Relaxed surfaces of Ag3InSb2 (Cmcm)

Miller indices refer to the conventional cell with roughly a = 13.6 Å, b = 7.8 Å, c = 5.6 Å. A slab's termination, or an adsorbate's site, needn't be the most stable one. Unless it was free, the lattice is the bulk crystal's, which may come from another functional.

A (310) slab (12 Ag, 4 In and 8 Sb atoms), relaxed in RPBE with the first 6 atoms held:
24
Lattice="5.7534 0 0 0 13.4681 0 0 0 20.9907" pbc="T T F"
Sb 1.438 4.561 9.751
In 1.438 9.112 9.878
Sb 1.438 13.461 9.886
Sb 4.315 6.885 11.104
In 4.315 11.234 11.113
Sb 4.315 2.317 11.24
Sb 4.315 0.133 7.34
Sb 4.315 9.152 7.41
In 4.315 4.521 7.736
Ag 0.025 6.933 8.499
Ag 2.852 6.933 8.499
Ag 0 11.362 8.534
Ag 2.877 11.362 8.534
Ag 0.017 2.186 8.632
Ag 2.86 2.186 8.632
Ag 2.894 4.692 12.358
Ag 5.736 4.692 12.358
Ag 0 8.984 12.457
Ag 2.877 8.984 12.457
Ag 2.902 13.413 12.492
Ag 5.728 13.413 12.492
In 1.438 2.357 13.255
Sb 1.438 11.194 13.581
Sb 1.438 6.745 13.65

A (310) slab with S added as an adsorbate (12 Ag, 4 In, 1 S and 8 Sb atoms), relaxed in RPBE with the first 12 atoms held:
25
Lattice="5.7534 0 0 0 13.4681 0 0 0 20.9907" pbc="T T F"
Sb 4.315 0.133 6.09
Sb 4.315 9.152 6.16
In 4.315 4.521 6.486
Ag 0.025 6.933 7.249
Ag 2.852 6.933 7.249
Ag 0 11.362 7.284
Ag 2.877 11.362 7.284
Ag 0.017 2.186 7.382
Ag 2.86 2.186 7.382
Sb 1.438 4.561 8.501
In 1.438 9.112 8.628
Sb 1.438 13.461 8.636
In 4.302 11.613 9.969
Sb 4.309 2.644 10.234
Sb 4.32 7.332 10.437
Ag 0.001 4.973 11.162
Ag 2.869 4.979 11.165
Ag 2.89 0.384 11.328
Ag 5.736 0.375 11.312
Ag 0.014 9.495 11.465
Ag 2.848 9.479 11.465
In 1.43 2.717 12.341
Sb 1.425 7.095 12.432
Sb 1.44 11.721 12.578
S 1.376 11.816 14.866
